Relaxed structures from a DFT study of Al(N(CH3)2)(acac) adsorbed on Al-terminated θ-CuAl2(001)

They can include metastable forms and reference structures, such as a clean host or a free molecule. Learned potentials proposed many of the starting structures, and made any amorphous part.

A slab (Al81C7Cu30H13NO2), relaxed in rev-vdW-DF2 with the first 60 atoms held:
134
Lattice="13.5152 0 0 0 13.5152 0 0 0 25" pbc="T T F"
Al 2.275 0.068 6
Al 5.474 0.428 6
Al 13.447 2.275 6
Al 3.131 2.635 6
Al 7.681 2.771 6
Al 10.88 3.131 6
Al 5.338 4.978 6
Al 8.537 5.338 6
Al 13.087 5.474 6
Al 2.771 5.834 6
Al 10.744 7.681 6
Al 0.428 8.041 6
Al 4.978 8.177 6
Al 8.177 8.537 6
Al 2.635 10.384 6
Al 5.834 10.744 6
Al 10.384 10.88 6
Al 0.068 11.24 6
Al 8.041 13.087 6
Al 11.24 13.447 6
Cu 0 0 7.218
Cu 9.461 1.352 7.218
Cu 5.406 2.703 7.218
Cu 1.352 4.055 7.218
Cu 10.812 5.406 7.218
Cu 6.758 6.758 7.218
Cu 2.703 8.109 7.218
Cu 12.164 9.461 7.218
Cu 8.109 10.812 7.218
Cu 4.055 12.164 7.218
Al 3.987 0.924 8.435
Al 7.186 1.284 8.435
Al 11.736 1.419 8.435
Al 1.419 1.779 8.435
Al 9.393 3.627 8.435
Al 12.591 3.987 8.435
Al 3.627 4.122 8.435
Al 6.826 4.482 8.435
Al 1.284 6.33 8.435
Al 4.482 6.69 8.435
Al 9.033 6.826 8.435
Al 12.232 7.186 8.435
Al 6.69 9.033 8.435
Al 9.889 9.393 8.435
Al 0.924 9.529 8.435
Al 4.122 9.889 8.435
Al 12.096 11.736 8.435
Al 1.779 12.096 8.435
Al 6.33 12.232 8.435
Al 9.529 12.591 8.435
Cu 0 0 9.653
Cu 9.461 1.352 9.653
Cu 5.406 2.703 9.653
Cu 1.352 4.055 9.653
Cu 10.812 5.406 9.653
Cu 6.758 6.758 9.653
Cu 2.703 8.109 9.653
Cu 12.164 9.461 9.653
Cu 8.109 10.812 9.653
Cu 4.055 12.164 9.653
Al 2.326 0.085 10.787
Al 5.512 0.426 10.765
Al 3.14 2.628 10.814
Al 5.304 4.993 10.802
Al 8.515 5.295 10.758
Al 13.097 5.48 10.792
Al 2.766 5.822 10.819
Al 10.709 7.712 10.796
Al 0.424 8.015 10.814
Al 4.975 8.2 10.808
Al 8.177 8.541 10.809
Al 2.637 10.376 10.811
Al 5.838 10.731 10.819
Al 10.387 10.866 10.814
Al 0.115 11.211 10.782
Al 8.042 13.113 10.832
Al 11.219 13.395 10.752
Al 13.41 2.296 10.857
Al 7.7 2.74 10.897
Al 10.872 3.138 10.921
Cu 5.413 2.739 12.132
Cu 10.818 5.494 12.057
Cu 6.727 6.784 12.096
Cu 2.689 8.101 12.128
Cu 12.163 9.461 12.122
Cu 8.106 10.824 12.133
Cu 4.084 12.137 12.093
Cu 0.112 13.464 12.071
Cu 1.303 4.014 12.162
Cu 9.46 1.385 12.287
Al 11.891 1.238 13.026
Al 1.636 1.697 13.015
Al 6.927 4.511 13.002
Al 12.133 11.739 13.046
Al 6.374 12.403 12.986
Al 4.119 0.86 13.145
Al 3.609 4.179 13.091
Al 1.248 6.314 13.101
Al 4.458 6.649 13.084
Al 8.991 6.849 13.078
Al 12.291 7.195 13.066
Al 6.652 9.049 13.099
Al 9.861 9.325 13.092
Al 0.937 9.582 13.084
Al 4.162 9.862 13.093
Al 1.844 12.042 13.094
Al 9.639 12.506 13.073
Al 9.446 3.904 13.196
Al 12.536 4.14 13.15
Al 7.048 1.408 13.386
Al 9.464 1.608 14.75
O 10.215 3.295 14.821
C 11.705 3.372 14.946
C 12.287 1.985 15.169
H 13.385 2.001 15.186
N 7.641 1.583 15.353
H 7.42 3.685 15.618
H 7.741 12.98 15.627
C 11.726 0.935 15.906
H 11.573 5.294 15.947
O 10.42 0.795 16.039
C 7.346 0.356 16.137
C 7.147 2.748 16.123
C 11.988 4.29 16.13
H 6.048 2.707 16.216
H 12.149 12.376 16.224
H 0.093 13.429 16.2
H 6.256 0.226 16.253
H 13.074 4.392 16.282
C 12.556 13.36 16.504
H 7.813 0.422 17.134
H 7.585 2.756 17.136
H 11.54 3.885 17.055
H 12.499 13.435 17.604

A slab (Al81C7Cu30H13NO2), relaxed in rev-vdW-DF2 with the first 60 atoms held:
134
Lattice="13.5152 0 0 0 13.5152 0 0 0 25" pbc="T T F"
Al 2.275 0.068 6
Al 5.474 0.428 6
Al 13.447 2.275 6
Al 3.131 2.635 6
Al 7.681 2.771 6
Al 10.88 3.131 6
Al 5.338 4.978 6
Al 8.537 5.338 6
Al 13.087 5.474 6
Al 2.771 5.834 6
Al 10.744 7.681 6
Al 0.428 8.041 6
Al 4.978 8.177 6
Al 8.177 8.537 6
Al 2.635 10.384 6
Al 5.834 10.744 6
Al 10.384 10.88 6
Al 0.068 11.24 6
Al 8.041 13.087 6
Al 11.24 13.447 6
Cu 0 0 7.218
Cu 9.461 1.352 7.218
Cu 5.406 2.703 7.218
Cu 1.352 4.055 7.218
Cu 10.812 5.406 7.218
Cu 6.758 6.758 7.218
Cu 2.703 8.109 7.218
Cu 12.164 9.461 7.218
Cu 8.109 10.812 7.218
Cu 4.055 12.164 7.218
Al 3.987 0.924 8.435
Al 7.186 1.284 8.435
Al 11.736 1.419 8.435
Al 1.419 1.779 8.435
Al 9.393 3.627 8.435
Al 12.591 3.987 8.435
Al 3.627 4.122 8.435
Al 6.826 4.482 8.435
Al 1.284 6.33 8.435
Al 4.482 6.69 8.435
Al 9.033 6.826 8.435
Al 12.232 7.186 8.435
Al 6.69 9.033 8.435
Al 9.889 9.393 8.435
Al 0.924 9.529 8.435
Al 4.122 9.889 8.435
Al 12.096 11.736 8.435
Al 1.779 12.096 8.435
Al 6.33 12.232 8.435
Al 9.529 12.591 8.435
Cu 0 0 9.653
Cu 9.461 1.352 9.653
Cu 5.406 2.703 9.653
Cu 1.352 4.055 9.653
Cu 10.812 5.406 9.653
Cu 6.758 6.758 9.653
Cu 2.703 8.109 9.653
Cu 12.164 9.461 9.653
Cu 8.109 10.812 9.653
Cu 4.055 12.164 9.653
Al 2.282 0.089 10.803
Al 5.492 0.419 10.806
Al 13.438 2.289 10.812
Al 7.684 2.796 10.822
Al 10.902 3.132 10.817
Al 5.313 5.009 10.782
Al 8.527 5.332 10.814
Al 13.106 5.493 10.814
Al 2.787 5.859 10.794
Al 10.725 7.677 10.82
Al 0.426 8.017 10.805
Al 8.182 8.522 10.798
Al 5.815 10.697 10.776
Al 10.391 10.903 10.801
Al 0.101 11.247 10.782
Al 8.021 13.1 10.807
Al 11.243 13.442 10.822
Al 3.133 2.665 10.869
Al 4.957 8.162 10.874
Al 2.632 10.405 10.851
Cu 9.453 1.361 12.128
Cu 5.397 2.754 12.146
Cu 10.826 5.419 12.135
Cu 2.702 8.158 12.061
Cu 12.119 9.452 12.096
Cu 8.133 10.825 12.095
Cu 1.394 4.112 12.155
Cu 6.693 6.766 12.153
Cu 4.031 12.153 12.153
Cu 0.029 13.494 12.159
Al 0.87 9.708 12.925
Al 3.962 0.979 13.047
Al 3.761 4.499 13.048
Al 6.674 9.086 13.015
Al 12.016 11.74 13.048
Al 7.139 1.205 13.069
Al 11.753 1.484 13.076
Al 1.45 1.82 13.081
Al 9.347 3.655 13.08
Al 12.614 3.966 13.097
Al 6.865 4.503 13.096
Al 9.009 6.842 13.1
Al 12.361 7.162 13.067
Al 9.853 9.323 13.07
Al 6.337 12.207 13.087
Al 9.544 12.599 13.098
Al 1.375 6.414 13.19
Al 4.186 9.911 13.191
Al 1.926 12.477 13.422
Al 4.464 7.087 13.518
O 3.66 9.573 14.967
Al 1.963 10.188 15.184
C 4.018 8.141 15.328
N 2.028 12.108 15.432
H 4.142 12.276 15.617
H 13.422 12.178 15.652
C 2.852 7.42 15.922
H 6.049 8.74 15.854
H 3.006 6.34 16.023
H 0.748 0.172 16.097
H 3.231 0.21 16.137
C 0.81 12.586 16.135
C 3.232 12.621 16.129
C 5.182 8.231 16.307
H 13.236 7.123 16.533
C 1.709 7.909 16.488
O 1.386 9.227 16.535
H 5.498 7.219 16.606
H 0.969 5.969 17.091
C 0.666 7.024 17.095
H 4.889 8.782 17.219
H 0.817 12.263 17.189
H 3.255 12.262 17.172
H 0.463 7.344 18.129

A slab (Al81C7Cu30H13NO2), relaxed in rev-vdW-DF2 with the first 60 atoms held:
134
Lattice="13.5152 0 0 0 13.5152 0 0 0 25" pbc="T T F"
Al 2.275 0.068 6
Al 5.474 0.428 6
Al 13.447 2.275 6
Al 3.131 2.635 6
Al 7.681 2.771 6
Al 10.88 3.131 6
Al 5.338 4.978 6
Al 8.537 5.338 6
Al 13.087 5.474 6
Al 2.771 5.834 6
Al 10.744 7.681 6
Al 0.428 8.041 6
Al 4.978 8.177 6
Al 8.177 8.537 6
Al 2.635 10.384 6
Al 5.834 10.744 6
Al 10.384 10.88 6
Al 0.068 11.24 6
Al 8.041 13.087 6
Al 11.24 13.447 6
Cu 0 0 7.218
Cu 9.461 1.352 7.218
Cu 5.406 2.703 7.218
Cu 1.352 4.055 7.218
Cu 10.812 5.406 7.218
Cu 6.758 6.758 7.218
Cu 2.703 8.109 7.218
Cu 12.164 9.461 7.218
Cu 8.109 10.812 7.218
Cu 4.055 12.164 7.218
Al 3.987 0.924 8.435
Al 7.186 1.284 8.435
Al 11.736 1.419 8.435
Al 1.419 1.779 8.435
Al 9.393 3.627 8.435
Al 12.591 3.987 8.435
Al 3.627 4.122 8.435
Al 6.826 4.482 8.435
Al 1.284 6.33 8.435
Al 4.482 6.69 8.435
Al 9.033 6.826 8.435
Al 12.232 7.186 8.435
Al 6.69 9.033 8.435
Al 9.889 9.393 8.435
Al 0.924 9.529 8.435
Al 4.122 9.889 8.435
Al 12.096 11.736 8.435
Al 1.779 12.096 8.435
Al 6.33 12.232 8.435
Al 9.529 12.591 8.435
Cu 0 0 9.653
Cu 9.461 1.352 9.653
Cu 5.406 2.703 9.653
Cu 1.352 4.055 9.653
Cu 10.812 5.406 9.653
Cu 6.758 6.758 9.653
Cu 2.703 8.109 9.653
Cu 12.164 9.461 9.653
Cu 8.109 10.812 9.653
Cu 4.055 12.164 9.653
Al 2.294 0.097 10.804
Al 13.471 2.272 10.824
Al 3.147 2.604 10.803
Al 7.691 2.789 10.76
Al 10.94 3.122 10.779
Al 5.331 4.96 10.824
Al 8.541 5.338 10.823
Al 13.099 5.49 10.819
Al 2.802 5.815 10.809
Al 10.735 7.702 10.818
Al 0.422 8.04 10.819
Al 4.998 8.233 10.8
Al 8.208 8.552 10.805
Al 2.589 10.405 10.776
Al 5.845 10.797 10.829
Al 10.374 10.907 10.802
Al 0.042 11.245 10.845
Al 11.217 13.418 10.801
Al 5.501 0.406 10.932
Al 8.029 13.106 10.948
Cu 9.498 1.368 12.074
Cu 1.357 4.055 12.11
Cu 10.833 5.431 12.128
Cu 6.768 6.754 12.138
Cu 2.708 8.088 12.115
Cu 12.163 9.49 12.129
Cu 4.031 12.201 12.118
Cu 0.01 13.505 12.117
Cu 5.451 2.625 12.185
Cu 8.128 10.872 12.155
Al 1.547 1.752 13.047
Al 9.407 3.665 13.033
Al 11.776 1.444 13.055
Al 12.585 3.924 13.077
Al 3.629 4.089 13.091
Al 6.892 4.47 13.079
Al 1.243 6.329 13.079
Al 4.458 6.584 13.067
Al 9.083 6.949 13.077
Al 12.287 7.207 13.089
Al 6.656 9.01 13.06
Al 9.905 9.456 13.135
Al 0.948 9.565 13.094
Al 4.084 9.861 13.053
Al 11.891 11.809 13.053
Al 1.761 12.049 13.06
Al 7.421 1.614 13.302
Al 4.031 0.913 13.372
Al 6.123 11.65 13.401
Al 9.425 12.738 13.433
O 7.485 0.78 14.971
C 8.784 0.004 15.267
N 4.458 0.758 15.346
H 9.92 1.878 15.253
Al 6.06 13.208 15.377
H 5.387 2.666 15.55
H 3.327 12.481 15.6
H 2.424 0.471 15.949
C 9.718 1.018 15.913
C 4.599 2.068 16.029
H 3.651 2.635 15.977
C 3.404 13.487 16.045
H 10.68 0.539 16.153
C 8.585 12.366 16.209
H 9.479 11.735 16.273
H 9.28 1.395 16.854
C 7.558 12.034 17.031
O 6.366 12.697 17.029
H 4.86 1.921 17.091
H 3.652 13.376 17.113
H 6.83 10.119 17.656
H 8.577 10.371 17.963
C 7.593 10.857 17.955
H 7.343 11.181 18.977

A slab (Al81C7Cu30H13NO2), relaxed in rev-vdW-DF2 with the first 60 atoms held:
134
Lattice="13.5152 0 0 0 13.5152 0 0 0 25" pbc="T T F"
Al 2.275 0.068 6
Al 5.474 0.428 6
Al 13.447 2.275 6
Al 3.131 2.635 6
Al 7.681 2.771 6
Al 10.88 3.131 6
Al 5.338 4.978 6
Al 8.537 5.338 6
Al 13.087 5.474 6
Al 2.771 5.834 6
Al 10.744 7.681 6
Al 0.428 8.041 6
Al 4.978 8.177 6
Al 8.177 8.537 6
Al 2.635 10.384 6
Al 5.834 10.744 6
Al 10.384 10.88 6
Al 0.068 11.24 6
Al 8.041 13.087 6
Al 11.24 13.447 6
Cu 0 0 7.218
Cu 9.461 1.352 7.218
Cu 5.406 2.703 7.218
Cu 1.352 4.055 7.218
Cu 10.812 5.406 7.218
Cu 6.758 6.758 7.218
Cu 2.703 8.109 7.218
Cu 12.164 9.461 7.218
Cu 8.109 10.812 7.218
Cu 4.055 12.164 7.218
Al 3.987 0.924 8.435
Al 7.186 1.284 8.435
Al 11.736 1.419 8.435
Al 1.419 1.779 8.435
Al 9.393 3.627 8.435
Al 12.591 3.987 8.435
Al 3.627 4.122 8.435
Al 6.826 4.482 8.435
Al 1.284 6.33 8.435
Al 4.482 6.69 8.435
Al 9.033 6.826 8.435
Al 12.232 7.186 8.435
Al 6.69 9.033 8.435
Al 9.889 9.393 8.435
Al 0.924 9.529 8.435
Al 4.122 9.889 8.435
Al 12.096 11.736 8.435
Al 1.779 12.096 8.435
Al 6.33 12.232 8.435
Al 9.529 12.591 8.435
Cu 0 0 9.653
Cu 9.461 1.352 9.653
Cu 5.406 2.703 9.653
Cu 1.352 4.055 9.653
Cu 10.812 5.406 9.653
Cu 6.758 6.758 9.653
Cu 2.703 8.109 9.653
Cu 12.164 9.461 9.653
Cu 8.109 10.812 9.653
Cu 4.055 12.164 9.653
Al 2.287 0.103 10.784
Al 5.504 0.39 10.781
Al 13.395 2.301 10.775
Al 3.107 2.645 10.79
Al 7.711 2.83 10.757
Al 5.313 5.011 10.815
Al 8.541 5.345 10.799
Al 13.084 5.491 10.81
Al 2.784 5.843 10.808
Al 10.729 7.669 10.824
Al 0.431 8.016 10.805
Al 4.996 8.222 10.814
Al 8.207 8.533 10.814
Al 2.624 10.398 10.81
Al 5.85 10.76 10.805
Al 10.409 10.865 10.79
Al 0.093 11.223 10.773
Al 11.23 13.391 10.803
Al 10.825 3.133 10.879
Al 8.046 13.06 10.943
Cu 0.036 0 12.077
Cu 5.348 2.782 12.086
Cu 1.335 4.084 12.102
Cu 6.752 6.766 12.123
Cu 2.718 8.133 12.128
Cu 12.186 9.413 12.092
Cu 4.067 12.197 12.127
Cu 9.432 1.322 12.194
Cu 10.796 5.385 12.17
Cu 8.148 10.817 12.151
Al 6.96 1.262 12.891
Al 3.845 1.01 12.976
Al 11.822 1.439 13.013
Al 7.004 4.438 12.978
Al 1.373 1.821 13.101
Al 12.593 3.937 13.061
Al 3.589 4.186 13.105
Al 1.265 6.358 13.095
Al 4.468 6.648 13.089
Al 9.02 6.841 13.13
Al 12.284 7.16 13.093
Al 6.679 9.035 13.086
Al 9.915 9.318 13.087
Al 0.94 9.578 13.075
Al 4.172 9.898 13.073
Al 12.293 11.655 13.118
Al 1.778 12.071 13.072
Al 9.809 12.363 13.146
Al 6.241 11.918 13.303
Al 9.489 3.652 13.425
Al 9.059 1.145 14.557
O 7.251 0.793 14.688
O 9.598 13.001 15.036
C 6.621 12.996 15.097
H 4.667 0.443 15.28
N 9.46 2.795 15.427
H 11.538 2.398 15.685
H 7.406 3.313 15.694
C 7.54 12.195 15.937
C 8.884 12.187 15.936
C 5.368 13.353 15.88
H 10.401 10.693 16.13
C 10.707 2.877 16.221
C 8.361 3.381 16.232
H 4.833 12.44 16.182
H 10.98 3.932 16.399
H 8.567 4.446 16.44
H 7.046 11.504 16.628
H 5.623 0.42 16.784
C 9.773 11.335 16.773
H 10.579 2.382 17.2
H 8.261 2.849 17.194
H 9.188 10.696 17.446
H 10.462 11.953 17.372
